Relaxed structures from a DFT study of the Σ53 (720)[001] symmetric tilt grain boundary in fcc Ir

They can include metastable forms and reference structures, such as a clean host or a free molecule. Learned potentials proposed many of the starting structures, and made any amorphous part.

One form of the boundary (Ir86), relaxed in r2SCAN:
86
Lattice="3.845 0 0 1.9225 13.9959 0 0 0 23.5777" pbc="T T T"
Ir 1.922 12.328 0.029
Ir 3.845 4.454 0.254
Ir 3.845 10.466 0.592
Ir 1.922 2.586 0.767
Ir 1.922 8.638 1.086
Ir 3.845 0.732 1.302
Ir 3.845 6.812 1.605
Ir 3.845 12.875 1.818
Ir 1.922 5.032 2.085
Ir 1.922 11.014 2.412
Ir 3.845 3.131 2.582
Ir 3.845 9.14 3.028
Ir 1.922 1.254 3.147
Ir 1.922 7.348 3.541
Ir 1.922 13.405 3.67
Ir 3.845 5.458 3.984
Ir 3.845 11.544 4.136
Ir 1.922 3.655 4.244
Ir 1.922 9.699 4.883
Ir 3.845 1.752 5.017
Ir 3.845 7.727 5.381
Ir 3.845 13.855 5.388
Ir 1.922 3.109 6.524
Ir 3.845 11.063 6.565
Ir 3.845 5.098 6.714
Ir 1.922 13.009 7.078
Ir 1.922 6.968 7.222
Ir 1.922 0.83 7.723
Ir 3.845 8.77 7.805
Ir 3.845 2.717 8.166
Ir 1.922 10.644 8.316
Ir 1.922 4.624 8.601
Ir 3.845 12.437 8.886
Ir 3.845 6.409 9.085
Ir 3.845 0.34 9.457
Ir 1.922 8.263 9.611
Ir 1.922 2.218 10.014
Ir 3.845 10.085 10.196
Ir 3.845 4.049 10.495
Ir 1.922 11.935 10.734
Ir 1.922 5.888 11.016
Ir 3.845 13.792 11.244
Ir 3.845 7.703 11.458
Ir 3.845 1.668 11.818
Ir 1.922 9.542 12.042
Ir 1.922 3.53 12.381
Ir 3.845 11.41 12.556
Ir 3.845 5.358 12.875
Ir 1.922 13.264 13.091
Ir 1.922 7.184 13.394
Ir 1.922 1.121 13.607
Ir 3.845 8.964 13.874
Ir 3.845 2.982 14.201
Ir 1.922 10.865 14.371
Ir 1.922 4.856 14.817
Ir 3.845 12.742 14.936
Ir 3.845 6.648 15.33
Ir 3.845 0.591 15.459
Ir 1.922 8.538 15.773
Ir 1.922 2.452 15.925
Ir 3.845 10.341 16.033
Ir 3.845 4.297 16.672
Ir 1.922 12.244 16.806
Ir 1.922 0.141 17.177
Ir 1.922 6.268 17.17
Ir 3.845 10.887 18.313
Ir 1.922 2.933 18.354
Ir 1.922 8.898 18.503
Ir 3.845 0.987 18.867
Ir 3.845 7.028 19.011
Ir 3.845 13.166 19.512
Ir 1.922 5.226 19.594
Ir 1.922 11.279 19.955
Ir 3.845 3.352 20.105
Ir 3.845 9.372 20.39
Ir 1.922 1.559 20.675
Ir 1.922 7.587 20.874
Ir 1.922 13.656 21.246
Ir 3.845 5.733 21.399
Ir 3.845 11.778 21.803
Ir 1.922 3.911 21.985
Ir 1.922 9.947 22.284
Ir 3.845 2.061 22.522
Ir 3.845 8.108 22.805
Ir 1.922 0.204 23.033
Ir 1.922 6.293 23.247

One form of the boundary (Ir90), relaxed in r2SCAN:
90
Lattice="3.845 0 0 1.9225 13.9959 0 0 0 24.6276" pbc="T T T"
Ir 4.806 8.639 0.057
Ir 2.884 0.751 0.288
Ir 2.884 6.829 0.579
Ir 2.884 12.908 0.819
Ir 0.961 5.01 1.061
Ir 4.806 11.031 1.347
Ir 2.884 3.151 1.593
Ir 2.884 9.195 1.865
Ir 0.961 1.327 2.086
Ir 4.806 7.37 2.467
Ir 4.806 13.431 2.631
Ir 2.884 5.526 2.975
Ir 2.884 11.547 3.183
Ir 0.961 3.744 3.474
Ir 4.806 9.752 3.758
Ir 2.884 1.826 3.923
Ir 2.884 7.882 4.273
Ir 2.884 13.927 4.375
Ir 0.961 6.078 4.844
Ir 4.806 12.108 4.998
Ir 2.884 4.213 5.362
Ir 2.884 10.167 5.508
Ir 0.961 2.23 5.551
Ir 2.884 6.78 6.689
Ir 2.884 12.901 6.695
Ir 2.884 0.801 7.016
Ir 4.806 8.747 7.2
Ir 0.961 2.693 7.841
Ir 2.884 10.584 7.943
Ir 2.884 4.506 8.086
Ir 4.806 12.451 8.409
Ir 0.961 6.399 8.531
Ir 0.961 0.296 8.929
Ir 2.884 8.191 9.054
Ir 2.884 2.166 9.485
Ir 4.806 10.061 9.672
Ir 0.961 4.09 9.979
Ir 2.884 11.913 10.259
Ir 2.884 5.861 10.488
Ir 4.806 13.759 10.771
Ir 4.806 7.688 10.959
Ir 0.961 1.641 11.308
Ir 2.884 9.522 11.533
Ir 2.884 3.488 11.798
Ir 4.806 11.353 12.052
Ir 0.961 5.357 12.371
Ir 2.884 13.245 12.602
Ir 2.884 7.167 12.893
Ir 2.884 1.088 13.133
Ir 4.806 8.986 13.375
Ir 0.961 2.965 13.661
Ir 2.884 10.845 13.907
Ir 2.884 4.801 14.178
Ir 4.806 12.669 14.4
Ir 0.961 6.626 14.781
Ir 0.961 0.565 14.945
Ir 2.884 8.47 15.289
Ir 2.884 2.449 15.497
Ir 4.806 10.252 15.788
Ir 0.961 4.244 16.072
Ir 2.884 12.17 16.237
Ir 2.884 6.114 16.586
Ir 2.884 0.069 16.689
Ir 4.806 7.918 17.158
Ir 0.961 1.888 17.312
Ir 2.884 9.783 17.676
Ir 2.884 3.829 17.822
Ir 4.806 11.766 17.865
Ir 2.884 1.094 19.008
Ir 2.884 7.216 19.003
Ir 2.884 13.195 19.329
Ir 0.961 5.248 19.514
Ir 4.806 11.303 20.155
Ir 2.884 3.412 20.256
Ir 2.884 9.49 20.4
Ir 0.961 1.545 20.722
Ir 4.806 7.597 20.845
Ir 4.806 13.7 21.243
Ir 2.884 5.805 21.368
Ir 2.884 11.83 21.798
Ir 0.961 3.935 21.986
Ir 4.806 9.906 22.292
Ir 2.884 2.083 22.573
Ir 2.884 8.135 22.802
Ir 0.961 0.237 23.085
Ir 0.961 6.308 23.273
Ir 4.806 12.355 23.622
Ir 2.884 4.474 23.846
Ir 2.884 10.508 24.112
Ir 0.961 2.643 24.366

One form of the boundary (Ir88), relaxed in r2SCAN:
88
Lattice="3.845 0 0 1.9225 13.9959 0 0 0 24.1114" pbc="T T T"
Ir 1.922 12.637 0.03
Ir 3.845 4.681 0.265
Ir 3.845 10.783 0.618
Ir 1.922 2.856 0.773
Ir 1.922 8.954 1.089
Ir 3.845 1.011 1.294
Ir 3.845 7.089 1.611
Ir 3.845 13.159 1.849
Ir 1.922 5.26 2.062
Ir 1.922 11.339 2.468
Ir 3.845 3.38 2.602
Ir 3.845 9.478 2.992
Ir 1.922 1.503 3.154
Ir 1.922 7.685 3.484
Ir 1.922 13.714 3.736
Ir 3.845 5.763 3.914
Ir 3.845 11.846 4.266
Ir 1.922 3.875 4.35
Ir 1.922 10.03 4.847
Ir 3.845 2.073 4.975
Ir 3.845 8.152 5.36
Ir 1.922 0.141 5.498
Ir 1.922 6.155 5.547
Ir 1.922 2.876 6.683
Ir 3.845 10.752 6.681
Ir 3.845 4.767 7.043
Ir 1.922 12.718 7.194
Ir 1.922 6.647 7.831
Ir 1.922 0.571 7.939
Ir 3.845 8.466 8.075
Ir 3.845 2.426 8.41
Ir 1.922 10.37 8.518
Ir 1.922 4.258 8.934
Ir 3.845 12.166 9.033
Ir 3.845 6.122 9.484
Ir 3.845 0.053 9.671
Ir 1.922 8.047 9.958
Ir 1.922 1.895 10.278
Ir 3.845 9.827 10.453
Ir 3.845 3.731 10.781
Ir 1.922 11.673 10.946
Ir 1.922 5.59 11.335
Ir 3.845 13.501 11.496
Ir 3.845 7.44 11.778
Ir 3.845 1.359 12.086
Ir 1.922 9.315 12.32
Ir 1.922 3.213 12.673
Ir 3.845 11.14 12.828
Ir 3.845 5.042 13.145
Ir 1.922 12.985 13.349
Ir 1.922 6.907 13.667
Ir 1.922 0.837 13.905
Ir 3.845 8.736 14.118
Ir 3.845 2.657 14.524
Ir 1.922 10.616 14.657
Ir 1.922 4.518 15.048
Ir 3.845 12.493 15.21
Ir 3.845 6.311 15.54
Ir 3.845 0.281 15.792
Ir 1.922 8.233 15.97
Ir 1.922 2.15 16.322
Ir 3.845 10.121 16.406
Ir 3.845 3.966 16.903
Ir 1.922 11.923 17.031
Ir 1.922 5.844 17.415
Ir 3.845 7.841 17.603
Ir 3.845 13.855 17.554
Ir 1.922 3.244 18.737
Ir 3.845 11.12 18.739
Ir 1.922 9.229 19.099
Ir 3.845 1.278 19.249
Ir 3.845 7.349 19.887
Ir 3.845 13.425 19.994
Ir 1.922 5.53 20.131
Ir 1.922 11.57 20.466
Ir 3.845 3.626 20.574
Ir 3.845 9.738 20.99
Ir 1.922 1.83 21.088
Ir 1.922 7.874 21.54
Ir 1.922 13.943 21.727
Ir 3.845 5.949 22.013
Ir 3.845 12.101 22.334
Ir 1.922 4.169 22.509
Ir 1.922 10.265 22.836
Ir 3.845 2.323 23.001
Ir 3.845 8.406 23.39
Ir 1.922 0.495 23.552
Ir 1.922 6.556 23.833

One form of the boundary (Ir174), relaxed in r2SCAN:
174
Lattice="7.69 0 0 1.9225 13.9959 0 0 0 23.7785" pbc="T T T"
Ir 1.922 12.882 0.028
Ir 5.773 12.896 0.008
Ir 3.848 4.981 0.285
Ir 7.693 4.982 0.269
Ir 3.846 11.025 0.565
Ir 7.694 11.024 0.57
Ir 1.935 3.123 0.743
Ir 5.76 3.133 0.75
Ir 1.927 9.19 1.058
Ir 5.769 9.175 1.079
Ir 3.849 1.261 1.286
Ir 7.69 1.268 1.284
Ir 3.885 7.343 1.636
Ir 7.657 7.347 1.629
Ir 3.84 13.426 1.854
Ir 7.699 13.428 1.857
Ir 1.921 5.495 2.104
Ir 5.774 5.53 2.143
Ir 1.925 11.565 2.396
Ir 5.768 11.588 2.372
Ir 7.691 3.645 2.612
Ir 3.847 3.653 2.628
Ir 3.875 9.701 2.941
Ir 7.666 9.698 2.94
Ir 1.933 1.818 3.101
Ir 5.762 1.821 3.101
Ir 1.924 7.869 3.35
Ir 5.772 7.889 3.572
Ir 1.925 13.954 3.689
Ir 5.769 13.958 3.651
Ir 3.84 5.996 3.972
Ir 7.7 5.994 3.965
Ir 3.764 12.064 4.259
Ir 7.775 12.065 4.261
Ir 1.917 4.201 4.493
Ir 5.778 4.219 4.498
Ir 5.768 10.586 4.738
Ir 1.927 10.156 4.776
Ir 3.846 2.285 4.941
Ir 7.691 2.311 4.933
Ir 1.959 0.402 5.381
Ir 5.734 0.407 5.381
Ir 3.322 7.987 5.492
Ir 8.184 8.015 5.472
Ir 5.753 8.585 6.22
Ir 1.926 12.605 6.212
Ir 3.852 4.684 6.38
Ir 7.687 4.695 6.397
Ir 1.921 2.787 6.606
Ir 5.77 2.795 6.607
Ir 3.839 10.59 6.592
Ir 7.697 10.596 6.589
Ir 5.766 12.495 7.003
Ir 1.924 6.441 7.305
Ir 5.76 6.28 7.424
Ir 1.878 0.283 7.808
Ir 5.809 0.28 7.807
Ir 3.849 8.22 7.981
Ir 7.68 8.217 7.971
Ir 7.685 2.143 8.294
Ir 3.846 2.157 8.291
Ir 5.769 10.112 8.434
Ir 1.918 10.102 8.458
Ir 5.754 3.997 8.837
Ir 1.933 4.051 8.784
Ir 3.837 11.923 8.917
Ir 7.693 11.924 8.916
Ir 7.698 5.839 9.163
Ir 3.833 5.856 9.195
Ir 1.921 13.801 9.548
Ir 5.765 13.796 9.493
Ir 1.915 7.725 9.739
Ir 5.769 7.714 9.762
Ir 5.764 1.635 10.116
Ir 1.923 1.662 10.1
Ir 3.838 9.555 10.297
Ir 7.692 9.553 10.296
Ir 3.836 3.515 10.601
Ir 7.694 3.507 10.594
Ir 1.922 11.413 10.779
Ir 5.762 11.414 10.806
Ir 1.912 5.377 11.099
Ir 5.771 5.358 11.118
Ir 3.849 13.25 11.347
Ir 7.682 13.244 11.351
Ir 3.849 7.173 11.61
Ir 7.68 7.164 11.629
Ir 3.84 1.1 11.897
Ir 7.691 1.114 11.917
Ir 1.919 9.013 12.158
Ir 5.765 9.015 12.175
Ir 1.919 2.972 12.459
Ir 5.767 2.971 12.454
Ir 3.852 10.863 12.639
Ir 7.677 10.873 12.632
Ir 7.685 4.806 12.947
Ir 3.843 4.821 12.968
Ir 1.922 12.728 13.173
Ir 5.764 12.735 13.175
Ir 1.956 6.649 13.518
Ir 5.727 6.653 13.526
Ir 1.914 0.568 13.746
Ir 5.772 0.57 13.743
Ir 3.839 8.466 14.032
Ir 7.692 8.501 13.994
Ir 3.844 2.408 14.262
Ir 7.688 2.431 14.285
Ir 5.765 10.343 14.517
Ir 1.922 10.35 14.501
Ir 1.947 4.298 14.829
Ir 5.738 4.295 14.83
Ir 3.85 12.175 14.99
Ir 7.68 12.178 14.99
Ir 7.689 6.127 15.24
Ir 3.843 0.038 15.54
Ir 3.84 6.107 15.461
Ir 7.688 0.042 15.578
Ir 1.912 8.002 15.854
Ir 5.772 8 15.861
Ir 5.849 1.932 16.149
Ir 1.838 1.931 16.151
Ir 3.835 9.777 16.387
Ir 7.696 9.795 16.382
Ir 3.845 3.409 16.627
Ir 7.685 3.84 16.666
Ir 1.921 11.685 16.822
Ir 5.767 11.711 16.83
Ir 3.878 13.589 17.27
Ir 7.653 13.594 17.27
Ir 1.429 5.981 17.361
Ir 6.291 6.009 17.381
Ir 7.687 1.391 18.102
Ir 3.859 5.411 18.11
Ir 1.926 9.301 18.286
Ir 5.76 9.312 18.269
Ir 1.916 3.4 18.478
Ir 5.773 3.405 18.481
Ir 3.843 11.201 18.496
Ir 7.691 11.209 18.496
Ir 3.846 1.501 18.892
Ir 7.688 7.555 19.194
Ir 3.853 7.715 19.313
Ir 3.804 13.716 19.696
Ir 7.734 13.713 19.697
Ir 1.933 5.779 19.86
Ir 5.763 5.776 19.87
Ir 5.766 11.839 20.181
Ir 1.927 11.853 20.183
Ir 3.844 3.884 20.323
Ir 7.695 3.894 20.347
Ir 7.68 9.945 20.673
Ir 3.858 9.999 20.727
Ir 1.919 2.072 20.806
Ir 5.776 2.073 20.806
Ir 5.78 8.14 21.084
Ir 1.914 8.157 21.052
Ir 3.848 0.2 21.382
Ir 7.691 0.195 21.437
Ir 7.697 6.271 21.629
Ir 3.843 6.282 21.651
Ir 7.69 12.334 21.99
Ir 3.849 12.361 22.005
Ir 1.92 4.443 22.185
Ir 5.775 4.441 22.186
Ir 1.918 10.489 22.483
Ir 5.776 10.481 22.491
Ir 3.85 2.582 22.695
Ir 7.69 2.583 22.668
Ir 3.841 8.637 23.007
Ir 7.701 8.619 22.988
Ir 5.764 0.746 23.236
Ir 1.93 0.752 23.24
Ir 1.932 6.832 23.518
Ir 5.763 6.823 23.5

One form of the boundary (Ir178), relaxed in r2SCAN:
178
Lattice="7.69 0 0 -1.9225 13.9959 0 0 0 24.4145" pbc="T T T"
Ir -0.003 11.316 0.243
Ir 3.85 11.329 0.251
Ir 1.899 3.404 0.462
Ir 5.793 3.401 0.46
Ir 1.926 9.494 0.794
Ir 5.764 9.493 0.77
Ir 3.844 1.547 1.023
Ir 0.002 1.562 0.995
Ir -0.009 7.621 1.325
Ir 3.856 7.627 1.336
Ir 0.001 13.688 1.583
Ir 3.846 13.689 1.585
Ir 1.934 5.777 1.795
Ir 5.759 5.771 1.789
Ir 1.922 11.866 2.108
Ir 5.769 11.855 2.122
Ir -0.001 3.908 2.336
Ir 3.847 3.906 2.338
Ir -0.007 10.007 2.65
Ir 3.854 10.007 2.649
Ir 1.926 2.087 2.845
Ir 5.765 2.078 2.838
Ir 1.921 8.191 3.158
Ir 5.772 8.191 3.152
Ir 3.845 0.228 3.441
Ir 0.002 0.274 3.379
Ir 0 6.303 3.651
Ir 3.847 6.296 3.651
Ir -0.015 12.365 4.004
Ir 3.862 12.364 4.003
Ir 1.919 4.43 4.183
Ir 5.771 4.427 4.181
Ir 1.923 10.566 4.461
Ir 5.768 10.562 4.49
Ir -0.001 2.618 4.735
Ir 3.847 2.612 4.735
Ir 0.016 8.624 5.07
Ir 3.828 8.62 5.079
Ir 1.943 0.751 5.197
Ir 5.749 0.75 5.199
Ir 1.924 6.804 5.357
Ir 5.767 6.802 5.367
Ir 5.768 13.091 5.721
Ir 1.923 12.922 5.85
Ir 0.002 4.948 6.026
Ir 3.843 4.945 6.029
Ir 1.922 3.016 6.483
Ir 5.768 3.02 6.485
Ir 0.438 10.698 6.586
Ir 3.405 10.695 6.589
Ir 5.766 9.247 6.778
Ir 5.768 11.628 7.594
Ir 1.923 6.008 7.652
Ir 5.766 5.981 7.662
Ir 0.033 13.984 7.667
Ir 3.81 13.983 7.669
Ir 0 7.947 7.913
Ir 3.843 7.947 7.914
Ir -0.001 1.913 8.19
Ir 3.843 1.902 8.206
Ir 1.921 9.81 8.544
Ir 1.922 3.709 8.886
Ir 5.765 3.707 8.892
Ir 0.092 11.665 9.057
Ir 3.753 11.663 9.058
Ir 0.008 5.582 9.324
Ir 3.835 5.579 9.328
Ir 1.921 13.534 9.486
Ir 5.766 13.516 9.505
Ir 1.92 7.459 9.789
Ir 5.767 7.476 9.783
Ir 1.912 1.319 10.043
Ir 5.776 1.319 10.041
Ir -0.017 9.282 10.29
Ir 3.859 9.279 10.292
Ir 0.002 3.202 10.625
Ir 3.841 3.195 10.626
Ir 5.767 11.128 10.807
Ir 1.921 11.143 10.878
Ir 1.923 5.074 11.184
Ir 5.764 5.064 11.18
Ir 0.005 12.986 11.417
Ir 3.84 12.985 11.418
Ir -0.012 6.898 11.659
Ir 3.855 6.895 11.663
Ir -0.002 0.818 11.912
Ir 3.845 0.832 11.928
Ir 1.923 8.764 12.177
Ir 5.765 8.764 12.168
Ir 5.77 2.68 12.45
Ir 1.917 2.667 12.458
Ir -0.025 10.595 12.667
Ir 3.868 10.592 12.669
Ir 0.003 4.503 12.977
Ir 3.841 4.502 13.001
Ir 1.923 12.449 13.23
Ir 5.765 12.434 13.203
Ir 1.912 6.369 13.543
Ir 5.777 6.375 13.533
Ir 1.921 0.307 13.793
Ir 5.767 0.308 13.79
Ir 0.009 8.225 13.996
Ir 3.834 8.219 14.002
Ir -0.002 2.141 14.33
Ir 3.845 2.13 14.315
Ir 1.921 10.09 14.545
Ir 5.768 10.088 14.543
Ir 1.914 3.989 14.857
Ir 5.774 3.989 14.857
Ir 0.002 11.918 15.045
Ir 3.841 11.909 15.052
Ir -0.005 5.805 15.36
Ir 3.847 5.805 15.366
Ir 5.766 13.722 15.586
Ir 1.923 13.767 15.649
Ir 1.921 7.7 15.858
Ir 5.768 7.693 15.858
Ir 1.906 1.632 16.21
Ir 5.783 1.631 16.212
Ir -0.004 9.569 16.388
Ir 3.848 9.566 16.39
Ir -0.001 3.434 16.698
Ir 3.844 3.43 16.669
Ir 1.92 11.384 16.942
Ir 5.769 11.378 16.942
Ir 1.94 5.376 17.286
Ir 5.751 5.372 17.277
Ir 0.019 13.246 17.406
Ir 3.825 13.245 17.404
Ir 0 7.193 17.575
Ir 3.844 7.192 17.564
Ir -0.001 0.905 17.929
Ir 3.844 1.074 18.058
Ir 5.766 9.048 18.233
Ir 1.924 9.051 18.236
Ir 0 10.976 18.692
Ir 3.845 10.98 18.69
Ir 2.362 3.301 18.796
Ir 5.329 3.298 18.794
Ir 0.001 4.749 18.985
Ir 0 2.368 19.801
Ir 1.958 0.013 19.876
Ir 5.734 0.012 19.875
Ir 0.002 8.015 19.869
Ir 3.845 7.987 19.86
Ir 1.924 6.049 20.121
Ir 5.767 6.049 20.12
Ir 1.925 12.094 20.413
Ir 5.768 12.083 20.397
Ir 3.847 4.186 20.751
Ir 0.002 10.289 21.099
Ir 3.845 10.287 21.093
Ir 2.015 2.333 21.266
Ir 5.675 2.331 21.265
Ir 1.932 8.417 21.536
Ir 5.759 8.414 21.531
Ir 0.001 0.48 21.713
Ir 3.846 0.462 21.694
Ir 0 6.52 21.99
Ir 3.847 6.537 21.997
Ir -0.009 12.677 22.249
Ir 3.855 12.677 22.25
Ir 1.909 4.717 22.5
Ir 5.784 4.714 22.497
Ir 1.927 10.801 22.834
Ir 5.765 10.794 22.832
Ir 0.001 2.868 23.014
Ir 3.846 2.853 23.086
Ir 0.004 8.932 23.387
Ir 3.844 8.922 23.391
Ir 1.928 1.011 23.625
Ir 5.763 1.01 23.624
Ir 1.912 7.101 23.87
Ir 5.779 7.098 23.867
Ir 1.922 13.164 24.135
Ir 5.77 13.178 24.119
Ir 0.002 5.232 24.376
Ir 3.844 5.232 24.384

One form of the boundary (Ir178), relaxed in r2SCAN:
178
Lattice="7.69 0 0 1.9225 13.9959 0 0 0 24.3502" pbc="T T T"
Ir 4.839 11.375 0.052
Ir 8.683 11.375 0.053
Ir 2.942 3.491 0.394
Ir 6.738 3.477 0.37
Ir 2.915 9.551 0.582
Ir 6.769 9.552 0.573
Ir 0.993 1.642 0.892
Ir 4.836 1.666 0.916
Ir 4.839 7.703 1.099
Ir 8.688 7.691 1.143
Ir 4.837 13.789 1.389
Ir 8.672 13.765 1.372
Ir 2.928 5.86 1.618
Ir 6.762 5.851 1.633
Ir 2.919 11.942 1.847
Ir 6.752 11.942 1.847
Ir 0.97 4.048 2.111
Ir 4.848 4.022 2.286
Ir 4.85 10.059 2.411
Ir 8.684 10.051 2.418
Ir 6.754 2.136 2.734
Ir 2.901 2.169 2.751
Ir 2.91 8.16 3.025
Ir 6.798 8.19 3.027
Ir 0.973 0.331 3.252
Ir 4.839 0.36 3.261
Ir 4.879 6.505 3.457
Ir 1.02 6.313 3.551
Ir 4.827 12.435 3.688
Ir 8.666 12.436 3.687
Ir 6.935 4.461 4.04
Ir 2.914 10.565 4.117
Ir 6.761 10.578 4.129
Ir 1.956 3.861 4.43
Ir 4.454 4.501 4.899
Ir 8.702 8.747 4.895
Ir 4.835 8.792 4.895
Ir 2.896 0.765 5.108
Ir 6.742 0.778 5.134
Ir 2.933 6.727 5.361
Ir 6.765 6.851 5.375
Ir 2.893 12.858 5.357
Ir 6.734 12.874 5.359
Ir 0.931 2.342 6.165
Ir 4.778 2.265 6.193
Ir 2.867 10.164 6.546
Ir 6.67 4.183 6.623
Ir 6.705 10.148 6.552
Ir 2.839 4.195 6.815
Ir 4.792 12.065 7.03
Ir 8.63 12.068 7.028
Ir 0.929 6.076 7.206
Ir 4.787 6.068 7.158
Ir 6.695 13.923 7.622
Ir 2.845 13.963 7.591
Ir 2.857 7.87 7.748
Ir 6.692 7.87 7.79
Ir 6.695 1.798 7.922
Ir 2.842 1.781 7.958
Ir 4.779 9.741 8.292
Ir 8.626 9.737 8.281
Ir 0.878 3.692 8.498
Ir 4.801 3.665 8.505
Ir 2.858 11.563 8.845
Ir 6.708 11.547 8.856
Ir 6.694 5.503 9.039
Ir 2.844 5.519 9.071
Ir 4.769 13.427 9.355
Ir 8.627 13.434 9.353
Ir 4.77 7.36 9.568
Ir 8.623 7.362 9.566
Ir 0.926 1.32 9.866
Ir 4.762 1.311 9.869
Ir 2.854 9.19 10.14
Ir 6.693 9.199 10.158
Ir 2.85 3.122 10.367
Ir 6.688 3.118 10.386
Ir 4.773 11.034 10.681
Ir 8.629 11.029 10.69
Ir 0.93 4.981 10.899
Ir 4.773 4.978 10.889
Ir 2.847 12.895 11.223
Ir 6.697 12.893 11.227
Ir 2.852 6.824 11.434
Ir 6.694 6.817 11.418
Ir 2.854 0.737 11.688
Ir 6.694 0.742 11.684
Ir 4.772 8.674 11.992
Ir 8.615 8.652 11.962
Ir 0.929 2.621 12.228
Ir 4.774 2.621 12.227
Ir 2.874 10.519 12.545
Ir 6.671 10.505 12.569
Ir 2.843 4.444 12.748
Ir 6.698 4.445 12.757
Ir 4.777 12.33 13.091
Ir 8.62 12.353 13.067
Ir 0.925 6.305 13.318
Ir 4.774 6.293 13.274
Ir 0.94 0.231 13.547
Ir 4.776 0.207 13.564
Ir 2.851 8.145 13.809
Ir 6.685 8.136 13.793
Ir 2.861 2.054 14.022
Ir 6.693 2.054 14.022
Ir 8.643 9.948 14.286
Ir 4.765 9.974 14.461
Ir 0.929 3.945 14.593
Ir 4.763 3.937 14.586
Ir 6.711 11.827 14.926
Ir 2.858 11.86 14.909
Ir 2.815 5.806 15.203
Ir 6.703 5.836 15.2
Ir 4.774 13.636 15.437
Ir 8.64 13.665 15.427
Ir 4.733 7.491 15.632
Ir 8.593 7.683 15.726
Ir 0.946 1.56 15.862
Ir 4.785 1.561 15.863
Ir 2.678 9.535 16.215
Ir 2.852 3.418 16.304
Ir 6.698 3.431 16.292
Ir 7.657 10.135 16.605
Ir 0.91 5.249 17.07
Ir 4.777 5.204 17.07
Ir 5.159 9.495 17.074
Ir 2.87 13.218 17.309
Ir 6.716 13.231 17.283
Ir 2.878 1.122 17.534
Ir 6.719 1.138 17.532
Ir 2.847 7.145 17.55
Ir 6.68 7.269 17.536
Ir 8.681 11.654 18.34
Ir 4.834 11.731 18.368
Ir 2.908 3.848 18.727
Ir 6.746 3.832 18.721
Ir 2.942 9.813 18.798
Ir 6.774 9.801 18.99
Ir 0.982 1.928 19.203
Ir 4.821 1.931 19.205
Ir 4.826 7.928 19.334
Ir 8.684 7.92 19.381
Ir 6.767 0.033 19.766
Ir 2.918 0.073 19.797
Ir 6.755 6.126 19.923
Ir 2.92 6.126 19.965
Ir 2.918 12.198 20.097
Ir 6.771 12.215 20.133
Ir 0.986 4.259 20.456
Ir 4.834 4.255 20.467
Ir 4.811 10.331 20.68
Ir 8.735 10.304 20.673
Ir 2.905 2.449 21.031
Ir 6.755 2.433 21.02
Ir 2.918 8.493 21.214
Ir 6.768 8.477 21.246
Ir 0.986 0.562 21.528
Ir 4.843 0.569 21.53
Ir 0.99 6.633 21.741
Ir 4.842 6.636 21.743
Ir 4.85 12.684 22.044
Ir 8.687 12.676 22.041
Ir 2.919 4.797 22.333
Ir 6.758 4.806 22.315
Ir 6.762 10.873 22.543
Ir 2.925 10.878 22.562
Ir 0.983 2.967 22.865
Ir 4.84 2.962 22.856
Ir 4.84 9.018 23.064
Ir 8.683 9.015 23.074
Ir 2.916 1.103 23.402
Ir 6.765 1.101 23.398
Ir 2.918 7.179 23.593
Ir 6.761 7.172 23.609
Ir 2.918 13.254 23.859
Ir 6.759 13.259 23.864
Ir 0.998 5.344 24.137
Ir 4.841 5.322 24.167

The cleaved cell (Ir86), relaxed in r2SCAN:
86
Lattice="3.845 0 0 1.9225 13.9959 0 0 0 36.5777" pbc="T T F"
Ir 1.923 3.317 7.03
Ir 3.845 11.235 7.269
Ir 3.845 5.097 7.497
Ir 1.923 13.033 7.736
Ir 1.923 6.93 7.995
Ir 1.923 0.907 8.203
Ir 3.845 8.838 8.443
Ir 3.845 2.732 8.654
Ir 1.923 10.653 8.892
Ir 1.923 4.627 9.266
Ir 3.845 12.552 9.481
Ir 3.845 6.481 9.748
Ir 3.845 0.429 10.008
Ir 1.923 8.309 10.241
Ir 1.923 2.238 10.55
Ir 3.845 10.142 10.787
Ir 3.845 4.084 11.104
Ir 1.923 12.003 11.312
Ir 1.923 5.923 11.618
Ir 3.845 13.84 11.821
Ir 3.845 7.759 12.1
Ir 3.845 1.72 12.399
Ir 1.923 9.603 12.66
Ir 1.923 3.56 12.958
Ir 3.845 11.453 13.136
Ir 3.845 5.397 13.5
Ir 1.923 13.321 13.676
Ir 1.923 7.235 14.006
Ir 1.923 1.181 14.2
Ir 3.845 9.012 14.481
Ir 3.845 3.021 14.791
Ir 1.923 10.931 14.969
Ir 1.923 4.896 15.421
Ir 3.845 12.8 15.526
Ir 3.845 6.703 15.929
Ir 3.845 0.641 16.042
Ir 1.923 8.593 16.38
Ir 1.923 2.499 16.52
Ir 3.845 10.413 16.614
Ir 3.845 4.351 17.28
Ir 1.923 12.29 17.432
Ir 1.923 0.179 17.768
Ir 1.923 6.303 17.772
Ir 3.845 10.832 18.908
Ir 1.923 2.876 18.957
Ir 1.923 8.851 19.099
Ir 3.845 0.947 19.475
Ir 3.845 6.985 19.617
Ir 3.845 13.126 20.086
Ir 1.923 5.172 20.181
Ir 1.923 11.23 20.543
Ir 3.845 3.301 20.715
Ir 3.845 9.318 20.988
Ir 1.923 1.504 21.287
Ir 1.923 7.53 21.476
Ir 1.923 13.612 21.844
Ir 3.845 5.677 21.996
Ir 3.845 11.743 22.378
Ir 1.923 3.856 22.583
Ir 1.923 9.902 22.862
Ir 3.845 2.004 23.139
Ir 3.845 8.044 23.391
Ir 1.923 0.139 23.656
Ir 1.923 6.213 23.862
Ir 1.923 12.291 24.191
Ir 3.845 4.388 24.428
Ir 3.845 10.425 24.741
Ir 1.923 2.522 24.977
Ir 1.923 8.589 25.217
Ir 3.845 0.676 25.498
Ir 3.845 6.743 25.756
Ir 3.845 12.818 26.043
Ir 1.923 4.913 26.306
Ir 1.923 11.006 26.564
Ir 3.845 3.092 26.814
Ir 3.845 9.137 27.071
Ir 1.923 1.227 27.322
Ir 1.923 7.25 27.658
Ir 1.923 13.319 27.929
Ir 3.845 5.439 28.105
Ir 3.845 11.485 28.377
Ir 1.923 3.544 28.565
Ir 1.923 9.615 28.826
Ir 3.845 1.699 29.074
Ir 3.845 7.819 29.287
Ir 3.845 13.903 29.548
